Relaxed structures from a DFT study of an adlayer of atomic C on W(110)

They can include metastable forms and reference structures, such as a clean host or a free molecule. Learned potentials proposed many of the starting structures, and made any amorphous part.

A slab (C10W64), relaxed in rev-vdW-DF2 with the first 32 atoms held:
74
Lattice="10.9878 0 0 -3.6626 10.3594 0 0 0 22.5" pbc="T T F"
W 0 0 6
W 2.747 0 6
W 5.494 0 6
W 8.241 0 6
W -0.916 2.59 6
W 1.831 2.59 6
W 4.578 2.59 6
W 7.325 2.59 6
W -1.831 5.18 6
W 0.916 5.18 6
W 3.663 5.18 6
W 6.41 5.18 6
W -2.747 7.769 6
W 0 7.769 6
W 2.747 7.769 6
W 5.494 7.769 6
W 0.916 1.295 8.243
W 3.663 1.295 8.243
W 6.41 1.295 8.243
W 9.156 1.295 8.243
W 0 3.885 8.243
W 2.747 3.885 8.243
W 5.494 3.885 8.243
W 8.241 3.885 8.243
W -0.916 6.475 8.243
W 1.831 6.475 8.243
W 4.578 6.475 8.243
W 7.325 6.475 8.243
W -1.831 9.064 8.243
W 0.916 9.064 8.243
W 3.663 9.064 8.243
W 6.41 9.064 8.243
W 5.518 0.027 10.427
W 7.31 2.645 10.387
W -0.039 7.747 10.43
W 2.633 7.823 10.414
W -0.847 10.354 10.444
W 1.823 2.586 10.522
W 4.555 2.608 10.527
W 10.054 2.58 10.518
W 6.407 5.148 10.452
W 0.935 5.17 10.546
W 3.67 5.205 10.519
W 8.227 7.794 10.539
W -3.589 10.354 10.457
W 4.64 10.358 10.546
W -1.831 5.177 10.567
W 5.45 7.724 10.597
C 8.702 1.568 11.874
C 3.857 7.02 11.864
W 6.593 1.409 12.617
W 5.415 3.965 12.724
W 7.243 6.179 12.701
W 0.862 8.869 12.724
W 3.512 9.068 12.729
W 6.556 9.085 12.731
W 3.987 1.162 12.791
W 0.221 1.444 12.849
W 8.25 3.429 12.839
W -0.072 4.079 12.813
W 2.105 6.224 12.835
W -0.945 6.929 12.817
W -1.711 9.726 12.771
W 2.543 3.433 12.883
C 9.096 5.212 12.905
C -2.735 7.957 12.97
C 2.127 1.399 13.527
C 3.774 4.989 13.543
W 4.853 6.822 13.589
C 1.953 10.313 13.564
W 8.846 0.747 13.87
C 0.723 7.165 13.901
C 9.846 2.593 13.963
C 5.024 8.887 14.137

A slab (C10W64), relaxed in rev-vdW-DF2 with the first 32 atoms held:
74
Lattice="10.9878 0 0 -3.6626 10.3594 0 0 0 22.5" pbc="T T F"
W 0 0 6
W 2.747 0 6
W 5.494 0 6
W 8.241 0 6
W -0.916 2.59 6
W 1.831 2.59 6
W 4.578 2.59 6
W 7.325 2.59 6
W -1.831 5.18 6
W 0.916 5.18 6
W 3.663 5.18 6
W 6.41 5.18 6
W -2.747 7.769 6
W 0 7.769 6
W 2.747 7.769 6
W 5.494 7.769 6
W 0.916 1.295 8.243
W 3.663 1.295 8.243
W 6.41 1.295 8.243
W 9.156 1.295 8.243
W 0 3.885 8.243
W 2.747 3.885 8.243
W 5.494 3.885 8.243
W 8.241 3.885 8.243
W -0.916 6.475 8.243
W 1.831 6.475 8.243
W 4.578 6.475 8.243
W 7.325 6.475 8.243
W -1.831 9.064 8.243
W 0.916 9.064 8.243
W 3.663 9.064 8.243
W 6.41 9.064 8.243
W 2.746 0.043 10.41
W 5.437 0.056 10.411
W 0.952 5.171 10.45
W -2.713 7.745 10.435
W 1.813 2.586 10.487
W 7.303 2.581 10.475
W -1.805 5.176 10.537
W 3.687 5.225 10.529
W 6.425 5.168 10.479
W 0.003 7.702 10.476
W 5.565 7.742 10.479
W 2.785 7.819 10.541
W 7.305 10.34 10.469
W 4.556 2.62 10.579
W 10.041 2.551 10.552
W 4.549 10.325 10.552
C 3.065 9.549 11.966
W -1.722 9.168 12.538
W 0.874 9.047 12.58
W 0.751 1.33 12.717
W 8.195 3.533 12.748
W 2.597 3.693 12.749
W 5.428 4.209 12.735
W -0.021 4.274 12.665
W 7.485 6.384 12.667
W 6.281 1.323 12.793
W 1.954 6.42 12.782
W 4.705 7.116 12.836
W 6.735 8.941 12.809
W 8.835 0.652 12.944
W 3.575 1.115 12.87
C 9.958 2.413 12.945
C -1.745 5.307 12.865
C 3.732 5.359 13.056
W -0.685 6.982 13.588
C 6.572 2.995 13.838
C -2.626 7.871 13.84
C 2.178 2.159 13.913
C 5.002 9.014 13.872
C 5.049 0.188 14.009
W 2.965 9.056 13.994
C 1.132 7.653 14.232

A slab (C11W64), relaxed in rev-vdW-DF2 with the first 32 atoms held:
75
Lattice="10.9878 0 0 -3.6626 10.3594 0 0 0 22.5" pbc="T T F"
W 0 0 6
W 2.747 0 6
W 5.494 0 6
W 8.241 0 6
W -0.916 2.59 6
W 1.831 2.59 6
W 4.578 2.59 6
W 7.325 2.59 6
W -1.831 5.18 6
W 0.916 5.18 6
W 3.663 5.18 6
W 6.41 5.18 6
W -2.747 7.769 6
W 0 7.769 6
W 2.747 7.769 6
W 5.494 7.769 6
W 0.916 1.295 8.243
W 3.663 1.295 8.243
W 6.41 1.295 8.243
W 9.156 1.295 8.243
W 0 3.885 8.243
W 2.747 3.885 8.243
W 5.494 3.885 8.243
W 8.241 3.885 8.243
W -0.916 6.475 8.243
W 1.831 6.475 8.243
W 4.578 6.475 8.243
W 7.325 6.475 8.243
W -1.831 9.064 8.243
W 0.916 9.064 8.243
W 3.663 9.064 8.243
W 6.41 9.064 8.243
W 5.482 0.005 10.449
W -2.721 7.75 10.437
W 5.529 7.771 10.417
W 4.531 10.346 10.428
W 2.753 0.053 10.5
W 1.793 2.594 10.486
W 4.546 2.599 10.541
W 7.319 2.572 10.456
W 10.052 2.561 10.535
W 0.927 5.198 10.509
W 3.67 5.218 10.522
W 6.419 5.178 10.46
W -0.006 7.768 10.466
W 2.775 7.797 10.52
W 7.272 10.335 10.494
W -1.809 5.182 10.586
W 1.005 8.951 12.598
W -1.936 9.18 12.609
C 7.102 9.941 12.618
W 6.307 1.275 12.664
W 0.811 1.438 12.742
C 4.598 2.504 12.689
W 8.257 3.539 12.7
W 2.78 3.563 12.738
W 5.522 4.301 12.74
W 0.06 4.133 12.767
W 1.909 6.251 12.792
W 7.396 6.415 12.757
W 4.712 7.206 12.774
C 2.887 8.103 12.76
W 9.009 0.648 12.87
W -0.916 6.792 12.917
C 9.972 2.413 12.996
C 3.782 5.373 12.979
W 3.54 0.91 13.307
C 7.181 4.75 13.829
C 0.316 5.663 13.981
C -2.509 7.732 13.982
C 5.207 0.016 14.107
C 2.141 2.16 14.06
W 6.538 8.724 14.061
W 3.423 9.514 14.15
C 5.217 10.022 14.793

A slab (C11W64), relaxed in rev-vdW-DF2 with the first 32 atoms held:
75
Lattice="10.9878 0 0 -3.6626 10.3594 0 0 0 22.5" pbc="T T F"
W 0 0 6
W 2.747 0 6
W 5.494 0 6
W 8.241 0 6
W -0.916 2.59 6
W 1.831 2.59 6
W 4.578 2.59 6
W 7.325 2.59 6
W -1.831 5.18 6
W 0.916 5.18 6
W 3.663 5.18 6
W 6.41 5.18 6
W -2.747 7.769 6
W 0 7.769 6
W 2.747 7.769 6
W 5.494 7.769 6
W 0.916 1.295 8.243
W 3.663 1.295 8.243
W 6.41 1.295 8.243
W 9.156 1.295 8.243
W 0 3.885 8.243
W 2.747 3.885 8.243
W 5.494 3.885 8.243
W 8.241 3.885 8.243
W -0.916 6.475 8.243
W 1.831 6.475 8.243
W 4.578 6.475 8.243
W 7.325 6.475 8.243
W -1.831 9.064 8.243
W 0.916 9.064 8.243
W 3.663 9.064 8.243
W 6.41 9.064 8.243
W 5.438 0.025 10.421
W 0.966 5.168 10.444
W 8.252 7.724 10.434
W 5.54 7.778 10.425
W 4.518 10.352 10.435
W 1.824 2.566 10.488
W 7.31 2.606 10.454
W 10.059 2.551 10.539
W -1.802 5.163 10.537
W 3.69 5.217 10.528
W 6.421 5.191 10.482
W -0.01 7.7 10.517
W -0.931 10.339 10.472
W 7.293 10.326 10.505
W 4.563 2.601 10.555
W 2.751 7.837 10.604
C 4.32 8.913 11.942
W 0.031 4.269 12.642
W -1.967 9.036 12.603
W 6.383 1.286 12.717
W 8.246 3.462 12.745
W 5.473 4.137 12.716
W 7.51 6.379 12.695
W 0.864 8.956 12.696
C 7.167 9.956 12.674
W 3.697 1.048 12.77
W 0.86 1.462 12.752
W 2.678 3.635 12.764
C -1.747 5.25 12.817
W 2.015 6.349 12.809
W 4.85 6.975 12.773
W 9.048 0.605 12.85
C 10.03 2.438 12.949
C 3.786 5.293 13.129
W -0.773 6.896 13.593
C 6.591 2.941 13.817
W 3.455 9.131 13.831
C 5.301 0.038 13.87
C 2.391 2.061 13.935
W 6.532 8.646 14.052
C 1.064 7.462 14.156
C -2.608 7.718 14.163
C 5.02 9.873 14.677

A slab (C11W64), relaxed in rev-vdW-DF2 with the first 32 atoms held:
75
Lattice="10.9878 0 0 -3.6626 10.3594 0 0 0 22.5" pbc="T T F"
W 0 0 6
W 2.747 0 6
W 5.494 0 6
W 8.241 0 6
W -0.916 2.59 6
W 1.831 2.59 6
W 4.578 2.59 6
W 7.325 2.59 6
W -1.831 5.18 6
W 0.916 5.18 6
W 3.663 5.18 6
W 6.41 5.18 6
W -2.747 7.769 6
W 0 7.769 6
W 2.747 7.769 6
W 5.494 7.769 6
W 0.916 1.295 8.243
W 3.663 1.295 8.243
W 6.41 1.295 8.243
W 9.156 1.295 8.243
W 0 3.885 8.243
W 2.747 3.885 8.243
W 5.494 3.885 8.243
W 8.241 3.885 8.243
W -0.916 6.475 8.243
W 1.831 6.475 8.243
W 4.578 6.475 8.243
W 7.325 6.475 8.243
W -1.831 9.064 8.243
W 0.916 9.064 8.243
W 3.663 9.064 8.243
W 6.41 9.064 8.243
W 5.439 0.024 10.421
W 0.967 5.168 10.444
W 8.253 7.723 10.434
W 5.54 7.778 10.425
W 4.518 10.351 10.435
W 10.06 2.55 10.539
W 1.825 2.565 10.488
W 7.31 2.606 10.454
W -1.801 5.162 10.538
W 3.691 5.216 10.528
W 6.422 5.19 10.482
W -0.01 7.699 10.517
W -0.93 10.338 10.473
W 7.293 10.325 10.505
W 4.564 2.6 10.555
W 2.752 7.836 10.604
C 4.319 8.912 11.943
W 0.034 4.266 12.642
W -1.966 9.034 12.603
W 6.385 1.283 12.716
W 8.248 3.46 12.746
W 5.477 4.136 12.716
W 7.512 6.377 12.695
W 0.866 8.953 12.696
C 7.169 9.953 12.674
W 3.699 1.045 12.77
W 0.862 1.46 12.752
W 2.681 3.633 12.764
C -1.745 5.248 12.817
W 2.018 6.346 12.81
W 4.852 6.974 12.773
W 9.051 0.603 12.852
C 10.031 2.436 12.949
C 3.789 5.29 13.129
W -0.772 6.894 13.592
C 6.593 2.937 13.817
W 3.457 9.129 13.832
C 5.304 0.035 13.87
C 2.393 2.059 13.935
W 6.535 8.643 14.053
C 1.067 7.46 14.156
C -2.606 7.715 14.164
C 5.023 9.872 14.677

A slab (C12W64), relaxed in rev-vdW-DF2 with the first 32 atoms held:
76
Lattice="10.9878 0 0 -3.6626 10.3594 0 0 0 22.5" pbc="T T F"
W 0 0 6
W 2.747 0 6
W 5.494 0 6
W 8.241 0 6
W -0.916 2.59 6
W 1.831 2.59 6
W 4.578 2.59 6
W 7.325 2.59 6
W -1.831 5.18 6
W 0.916 5.18 6
W 3.663 5.18 6
W 6.41 5.18 6
W -2.747 7.769 6
W 0 7.769 6
W 2.747 7.769 6
W 5.494 7.769 6
W 0.916 1.295 8.243
W 3.663 1.295 8.243
W 6.41 1.295 8.243
W 9.156 1.295 8.243
W 0 3.885 8.243
W 2.747 3.885 8.243
W 5.494 3.885 8.243
W 8.241 3.885 8.243
W -0.916 6.475 8.243
W 1.831 6.475 8.243
W 4.578 6.475 8.243
W 7.325 6.475 8.243
W -1.831 9.064 8.243
W 0.916 9.064 8.243
W 3.663 9.064 8.243
W 6.41 9.064 8.243
W 7.27 2.673 10.375
W 3.659 5.189 10.398
W 6.368 5.194 10.44
W -0.041 7.75 10.45
W 5.528 0.038 10.514
W 8.295 0.016 10.534
W 1.842 2.573 10.498
W 4.582 2.639 10.54
W 10.082 2.557 10.483
W 9.16 5.12 10.489
W 0.952 5.224 10.467
W 2.743 7.773 10.501
W 5.485 7.753 10.493
W 8.238 7.682 10.566
W -3.609 10.31 10.59
W -0.885 10.336 10.553
C 8.447 1.815 11.825
W 2.894 3.967 12.654
W 0.298 4.103 12.711
W -1.037 6.413 12.709
W 4.377 6.397 12.729
C 2.641 7.54 12.675
W 0.953 8.733 12.677
C -3.51 10.166 12.685
W 3.795 1.06 12.774
W 6.465 2.046 12.827
C 4.657 2.947 12.79
W 6.398 8.433 12.841
W 3.648 9.343 12.761
W 8.778 3.591 12.889
W 7.066 5.675 12.851
C 5.64 0.162 13.018
W 1.109 1.574 12.956
C 8.145 7.39 12.975
W -1.688 9.16 12.994
W 9.481 0.798 13.21
C -0.568 2.574 13.795
W 1.656 6.215 13.802
C 7.096 3.815 13.978
C -0.047 7.606 13.988
C 2.419 0.476 14.089
C 5.089 9.548 14.105
W 5.125 4.27 14.214
C 3.344 5.264 14.38

A slab (C12W64), relaxed in rev-vdW-DF2 with the first 32 atoms held:
76
Lattice="10.9878 0 0 -3.6626 10.3594 0 0 0 22.5" pbc="T T F"
W 0 0 6
W 2.747 0 6
W 5.494 0 6
W 8.241 0 6
W -0.916 2.59 6
W 1.831 2.59 6
W 4.578 2.59 6
W 7.325 2.59 6
W -1.831 5.18 6
W 0.916 5.18 6
W 3.663 5.18 6
W 6.41 5.18 6
W -2.747 7.769 6
W 0 7.769 6
W 2.747 7.769 6
W 5.494 7.769 6
W 0.916 1.295 8.243
W 3.663 1.295 8.243
W 6.41 1.295 8.243
W 9.156 1.295 8.243
W 0 3.885 8.243
W 2.747 3.885 8.243
W 5.494 3.885 8.243
W 8.241 3.885 8.243
W -0.916 6.475 8.243
W 1.831 6.475 8.243
W 4.578 6.475 8.243
W 7.325 6.475 8.243
W -1.831 9.064 8.243
W 0.916 9.064 8.243
W 3.663 9.064 8.243
W 6.41 9.064 8.243
W 7.298 2.662 10.361
W 3.668 5.177 10.417
W 6.378 5.186 10.424
W 2.787 0.002 10.452
W 5.536 0.005 10.514
W 8.252 0.022 10.53
W 10.051 2.544 10.507
W 1.832 2.583 10.481
W 4.614 2.588 10.52
W -1.804 5.145 10.522
W 0.965 5.221 10.515
W 8.249 7.697 10.534
W -0.015 7.754 10.485
W 2.743 7.766 10.497
W 5.502 7.785 10.496
W -3.644 10.336 10.613
C 8.447 2.247 12.041
W 2.953 3.769 12.642
W 4.476 6.388 12.648
C 2.699 7.46 12.639
W -1.754 9.219 12.634
W 3.755 0.977 12.681
C 4.772 2.851 12.691
W 0.066 4.019 12.678
C 9.082 4.736 12.708
W 3.67 9.279 12.745
W 6.515 1.802 12.846
W 7.236 5.628 12.788
W -0.952 6.569 12.837
W 0.941 8.614 12.824
C -3.479 10.183 12.798
W 1.119 1.619 12.872
W 6.456 8.422 12.897
C 5.577 0.019 13.055
W 9.452 0.834 13.111
C 8.203 7.432 13.108
W 1.772 5.996 13.621
C -0.459 2.461 14.023
W 8.585 3.22 13.984
C 5.139 9.499 14.038
W 5.451 4.124 14.078
C 3.593 5.096 14.185
C 0.347 7.258 14.229
C 6.812 2.786 14.735

A slab (C12W64), relaxed in rev-vdW-DF2 with the first 32 atoms held:
76
Lattice="10.9878 0 0 -3.6626 10.3594 0 0 0 22.5" pbc="T T F"
W 0 0 6
W 2.747 0 6
W 5.494 0 6
W 8.241 0 6
W -0.916 2.59 6
W 1.831 2.59 6
W 4.578 2.59 6
W 7.325 2.59 6
W -1.831 5.18 6
W 0.916 5.18 6
W 3.663 5.18 6
W 6.41 5.18 6
W -2.747 7.769 6
W 0 7.769 6
W 2.747 7.769 6
W 5.494 7.769 6
W 0.916 1.295 8.243
W 3.663 1.295 8.243
W 6.41 1.295 8.243
W 9.156 1.295 8.243
W 0 3.885 8.243
W 2.747 3.885 8.243
W 5.494 3.885 8.243
W 8.241 3.885 8.243
W -0.916 6.475 8.243
W 1.831 6.475 8.243
W 4.578 6.475 8.243
W 7.325 6.475 8.243
W -1.831 9.064 8.243
W 0.916 9.064 8.243
W 3.663 9.064 8.243
W 6.41 9.064 8.243
W 7.284 2.684 10.375
W 6.435 5.178 10.41
W -0.047 7.723 10.406
W 2.684 7.792 10.446
W -3.659 10.353 10.41
W 0.995 5.156 10.466
W 3.709 5.203 10.504
W 5.434 7.76 10.502
W 8.214 7.817 10.485
W -0.882 10.329 10.512
W 1.834 10.34 10.467
W 8.224 0.027 10.575
W 1.821 2.58 10.555
W 4.56 2.59 10.581
W -1.804 5.185 10.605
W 10.057 2.557 10.669
C 8.451 1.718 11.874
C 5.056 6.218 11.919
C 10.576 0.633 12.435
W 6.455 1.464 12.646
W 7.244 6.313 12.673
W 0.894 8.581 12.708
W 6.364 8.97 12.681
C 4.686 2.571 12.783
W 5.552 4.317 12.827
W 0.149 4.73 12.783
W 2.526 6.332 12.816
W -1.168 7.169 12.848
W 3.443 9.001 12.781
W -2.183 10.079 12.82
W 3.798 0.839 12.91
C 9.099 5.326 12.862
W 2.799 3.545 12.953
W 8.368 3.474 12.996
C -2.851 8.164 13.225
W 0.225 2.228 13.508
C 1.87 10.214 13.483
C 0.674 6.644 13.564
W 8.82 0.725 13.699
C 2.12 1.609 13.778
C 3.852 5.077 13.946
W 4.878 6.878 13.917
C 4.949 8.979 14.21
C 9.439 2.502 14.453

A slab (C14W64), relaxed in rev-vdW-DF2 with the first 32 atoms held:
78
Lattice="10.9878 0 0 -3.6626 10.3594 0 0 0 22.5" pbc="T T F"
W 0 0 6
W 2.747 0 6
W 5.494 0 6
W 8.241 0 6
W -0.916 2.59 6
W 1.831 2.59 6
W 4.578 2.59 6
W 7.325 2.59 6
W -1.831 5.18 6
W 0.916 5.18 6
W 3.663 5.18 6
W 6.41 5.18 6
W -2.747 7.769 6
W 0 7.769 6
W 2.747 7.769 6
W 5.494 7.769 6
W 0.916 1.295 8.243
W 3.663 1.295 8.243
W 6.41 1.295 8.243
W 9.156 1.295 8.243
W 0 3.885 8.243
W 2.747 3.885 8.243
W 5.494 3.885 8.243
W 8.241 3.885 8.243
W -0.916 6.475 8.243
W 1.831 6.475 8.243
W 4.578 6.475 8.243
W 7.325 6.475 8.243
W -1.831 9.064 8.243
W 0.916 9.064 8.243
W 3.663 9.064 8.243
W 6.41 9.064 8.243
W 8.266 0.049 10.45
W 7.289 2.659 10.388
W -0.848 10.343 10.444
W 5.533 0.06 10.533
W 1.784 2.483 10.513
W 10.038 2.526 10.468
W 0.912 5.133 10.499
W 9.154 5.138 10.532
W 3.6 5.18 10.462
W 6.369 5.234 10.517
W -2.705 7.708 10.474
W 0.015 7.764 10.503
W 2.708 7.774 10.499
W 5.45 7.806 10.453
W 4.543 2.629 10.555
W 7.344 10.288 10.567
C 8.541 2.354 12.089
C 5.579 6.598 12.243
C 3.023 7.715 12.594
C 0.26 0.057 12.654
C 4.569 2.767 12.7
W -0.029 3.7 12.652
W 6.615 8.499 12.739
W -1.72 9.283 12.71
W 3.709 9.579 12.717
W 3.786 0.955 12.822
W 6.516 2.104 12.822
W 2.643 3.529 12.773
C 9.217 4.748 12.805
W -0.853 6.592 12.755
W 1.061 8.686 12.819
W 1.951 6.046 12.884
C 5.655 0.218 12.999
W 7.479 5.738 12.968
W 9.458 0.871 13.129
W 5.104 4.651 13.075
C -2.631 7.533 13.242
W 1.167 1.471 13.785
W 4.443 7.175 13.886
C 3.408 5.221 14.029
C 0.594 7.086 13.981
W 8.617 3.301 14.05
C 6.717 3.99 14.07
C 5.212 9.183 14.064
C 2.593 0.134 14.241
C -0.566 2.381 14.412

A slab (C14W64), relaxed in rev-vdW-DF2 with the first 32 atoms held:
78
Lattice="10.9878 0 0 -3.6626 10.3594 0 0 0 22.5" pbc="T T F"
W 0 0 6
W 2.747 0 6
W 5.494 0 6
W 8.241 0 6
W -0.916 2.59 6
W 1.831 2.59 6
W 4.578 2.59 6
W 7.325 2.59 6
W -1.831 5.18 6
W 0.916 5.18 6
W 3.663 5.18 6
W 6.41 5.18 6
W -2.747 7.769 6
W 0 7.769 6
W 2.747 7.769 6
W 5.494 7.769 6
W 0.916 1.295 8.243
W 3.663 1.295 8.243
W 6.41 1.295 8.243
W 9.156 1.295 8.243
W 0 3.885 8.243
W 2.747 3.885 8.243
W 5.494 3.885 8.243
W 8.241 3.885 8.243
W -0.916 6.475 8.243
W 1.831 6.475 8.243
W 4.578 6.475 8.243
W 7.325 6.475 8.243
W -1.831 9.064 8.243
W 0.916 9.064 8.243
W 3.663 9.064 8.243
W 6.41 9.064 8.243
W 6.481 5.1 10.314
W -0.908 2.59 10.426
W 7.378 2.571 10.438
W 3.683 5.237 10.421
W 2.764 0.016 10.5
W 5.487 0.043 10.535
W 4.611 2.624 10.507
W 9.152 5.164 10.521
W 5.459 7.731 10.529
W -0.058 7.783 10.491
W 8.203 7.765 10.519
W -3.649 10.358 10.507
W 4.576 10.352 10.491
W 1.814 2.591 10.556
W 0.935 5.221 10.579
W 2.69 7.805 10.569
C 5.23 5.707 11.799
W 9.283 1.336 12.645
C 4.781 3.05 12.617
C 0.013 0.229 12.7
W 3.739 1.184 12.749
W 2.862 3.87 12.691
W -0.259 4.019 12.694
C 2.514 7.637 12.675
C 8.867 4.883 12.792
W 7.111 5.868 12.76
W -1.11 6.721 12.771
W 0.876 8.733 12.805
W 6.344 8.787 12.765
W -1.95 9.512 12.797
W 3.603 9.515 12.793
W 6.53 1.966 12.879
C 5.52 0.197 13.037
C 8.07 7.677 13.025
W 4.205 6.774 13.152
W 1.055 1.899 13.559
W 1.527 5.928 13.712
C 4.913 8.435 14.041
C 2.438 0.511 14.102
C 1.298 3.897 14.131
W 5.348 4.278 14.085
C 10.087 2.521 14.212
W 8.331 3.463 14.17
C 0.177 7.382 14.154
C 3.52 5.239 14.338
C 6.549 2.966 14.881

A slab (C14W64), relaxed in rev-vdW-DF2 with the first 32 atoms held:
78
Lattice="10.9878 0 0 -3.6626 10.3594 0 0 0 22.5" pbc="T T F"
W 0 0 6
W 2.747 0 6
W 5.494 0 6
W 8.241 0 6
W -0.916 2.59 6
W 1.831 2.59 6
W 4.578 2.59 6
W 7.325 2.59 6
W -1.831 5.18 6
W 0.916 5.18 6
W 3.663 5.18 6
W 6.41 5.18 6
W -2.747 7.769 6
W 0 7.769 6
W 2.747 7.769 6
W 5.494 7.769 6
W 0.916 1.295 8.243
W 3.663 1.295 8.243
W 6.41 1.295 8.243
W 9.156 1.295 8.243
W 0 3.885 8.243
W 2.747 3.885 8.243
W 5.494 3.885 8.243
W 8.241 3.885 8.243
W -0.916 6.475 8.243
W 1.831 6.475 8.243
W 4.578 6.475 8.243
W 7.325 6.475 8.243
W -1.831 9.064 8.243
W 0.916 9.064 8.243
W 3.663 9.064 8.243
W 6.41 9.064 8.243
W 7.288 2.66 10.388
W -0.848 10.343 10.444
W 8.266 0.049 10.45
W 5.532 0.06 10.533
W 1.784 2.483 10.513
W 10.038 2.525 10.468
W 0.912 5.133 10.499
W 9.154 5.138 10.533
W 3.6 5.18 10.461
W 6.369 5.234 10.516
W -2.704 7.708 10.474
W 0.015 7.764 10.502
W 2.708 7.774 10.498
W 5.45 7.806 10.453
W 4.543 2.629 10.555
W 7.345 10.288 10.567
C 8.542 2.356 12.089
C 5.58 6.598 12.241
C 3.023 7.714 12.594
C 0.26 0.057 12.654
C 4.568 2.764 12.701
W -0.029 3.699 12.651
W 6.616 8.499 12.74
W -1.72 9.283 12.711
W 3.709 9.578 12.718
W 3.786 0.952 12.824
W 6.517 2.103 12.822
W 2.642 3.527 12.775
C 9.218 4.749 12.806
W -0.854 6.593 12.756
W 1.061 8.684 12.817
W 1.953 6.045 12.884
C 5.655 0.216 13.001
W 7.479 5.738 12.968
W 9.458 0.872 13.128
W 5.104 4.649 13.07
C -2.631 7.533 13.245
W 1.166 1.47 13.787
W 4.444 7.173 13.885
C 3.41 5.221 14.029
C 0.595 7.083 13.98
W 8.616 3.301 14.05
C 6.716 3.99 14.068
C 5.213 9.181 14.063
C 2.591 0.134 14.243
C -0.567 2.38 14.413

A slab (C15W64), relaxed in rev-vdW-DF2 with the first 32 atoms held:
79
Lattice="10.9878 0 0 -3.6626 10.3594 0 0 0 22.5" pbc="T T F"
W 0 0 6
W 2.747 0 6
W 5.494 0 6
W 8.241 0 6
W -0.916 2.59 6
W 1.831 2.59 6
W 4.578 2.59 6
W 7.325 2.59 6
W -1.831 5.18 6
W 0.916 5.18 6
W 3.663 5.18 6
W 6.41 5.18 6
W -2.747 7.769 6
W 0 7.769 6
W 2.747 7.769 6
W 5.494 7.769 6
W 0.916 1.295 8.243
W 3.663 1.295 8.243
W 6.41 1.295 8.243
W 9.156 1.295 8.243
W 0 3.885 8.243
W 2.747 3.885 8.243
W 5.494 3.885 8.243
W 8.241 3.885 8.243
W -0.916 6.475 8.243
W 1.831 6.475 8.243
W 4.578 6.475 8.243
W 7.325 6.475 8.243
W -1.831 9.064 8.243
W 0.916 9.064 8.243
W 3.663 9.064 8.243
W 6.41 9.064 8.243
W -0.903 2.572 10.405
W 7.327 2.592 10.376
W 6.433 5.17 10.363
W 4.616 10.337 10.431
W 0.04 0.006 10.522
W 2.784 0.014 10.495
W 5.506 0.052 10.519
W 4.565 2.618 10.522
W 3.753 5.199 10.463
W -0.051 7.798 10.484
W 5.468 7.779 10.537
W 8.214 7.772 10.54
W 1.797 2.573 10.56
W 0.927 5.226 10.59
W 9.095 5.17 10.574
W 2.689 7.788 10.591
C 2.355 6.03 11.921
C 8.495 3.071 12.001
C 5.297 5.455 12.096
C 0.094 0.212 12.694
W 9.351 1.247 12.687
W 2.83 3.821 12.715
W -0.291 3.884 12.689
W 1.033 8.765 12.731
W 3.71 9.633 12.743
W 3.776 1.125 12.818
W 6.539 2.042 12.768
C 4.718 2.96 12.78
C 8.984 5.01 12.823
W -1.004 6.785 12.764
W 6.371 8.769 12.8
W -1.865 9.543 12.817
W 7.21 5.968 12.868
C 5.603 0.241 13.031
W 4.029 6.789 12.989
C 8.174 7.747 13.036
W 1.032 1.855 13.761
W 1.532 5.849 13.829
C 4.751 8.374 13.929
W 5.261 4.52 14.011
W 8.292 3.551 14.094
C 1.249 3.845 14.145
C 0.381 7.471 14.086
C 2.456 0.502 14.207
C 10.023 2.446 14.334
C 3.44 5.31 14.427
C 7.01 4.918 14.804

A slab (C15W64), relaxed in rev-vdW-DF2 with the first 32 atoms held:
79
Lattice="10.9878 0 0 -3.6626 10.3594 0 0 0 22.5" pbc="T T F"
W 0 0 6
W 2.747 0 6
W 5.494 0 6
W 8.241 0 6
W -0.916 2.59 6
W 1.831 2.59 6
W 4.578 2.59 6
W 7.325 2.59 6
W -1.831 5.18 6
W 0.916 5.18 6
W 3.663 5.18 6
W 6.41 5.18 6
W -2.747 7.769 6
W 0 7.769 6
W 2.747 7.769 6
W 5.494 7.769 6
W 0.916 1.295 8.243
W 3.663 1.295 8.243
W 6.41 1.295 8.243
W 9.156 1.295 8.243
W 0 3.885 8.243
W 2.747 3.885 8.243
W 5.494 3.885 8.243
W 8.241 3.885 8.243
W -0.916 6.475 8.243
W 1.831 6.475 8.243
W 4.578 6.475 8.243
W 7.325 6.475 8.243
W -1.831 9.064 8.243
W 0.916 9.064 8.243
W 3.663 9.064 8.243
W 6.41 9.064 8.243
W 6.465 5.083 10.334
W -0.895 2.596 10.409
W 7.387 2.571 10.398
W 3.663 5.239 10.435
W 2.757 0.005 10.488
W 4.568 2.657 10.462
W 9.139 5.154 10.519
W 5.465 7.715 10.495
W 8.218 7.745 10.516
W -0.034 7.786 10.501
W -3.646 10.346 10.497
W 5.513 0.062 10.553
W 1.804 2.593 10.566
W 0.925 5.23 10.595
W 2.702 7.81 10.611
W 4.594 10.338 10.56
C 5.209 5.787 11.768
C 0.107 0.254 12.708
W 3.681 1.242 12.694
W 9.441 1.352 12.68
W 6.409 2.085 12.697
W 2.849 3.917 12.716
W -0.274 4.02 12.707
W 6.377 8.795 12.727
C 5.452 0.276 12.83
C 4.681 3.083 12.792
C 8.836 4.81 12.822
W 7.1 5.857 12.756
W -1.122 6.694 12.763
C 2.594 7.811 12.755
W 0.896 8.784 12.784
W -1.92 9.504 12.824
C 8.079 7.667 12.99
W 3.662 9.79 13.113
W 4.266 6.889 13.165
W 1.546 6.017 13.605
W 1.092 1.949 13.682
C 7.827 1.251 13.97
C 2.496 0.486 14.112
C 0.167 7.424 14.105
C 5 8.525 14.086
C 1.309 4.009 14.158
W 5.397 4.396 14.198
C -0.801 2.636 14.265
W 8.218 3.348 14.257
C 3.555 5.342 14.304
C 6.782 3.912 15.466
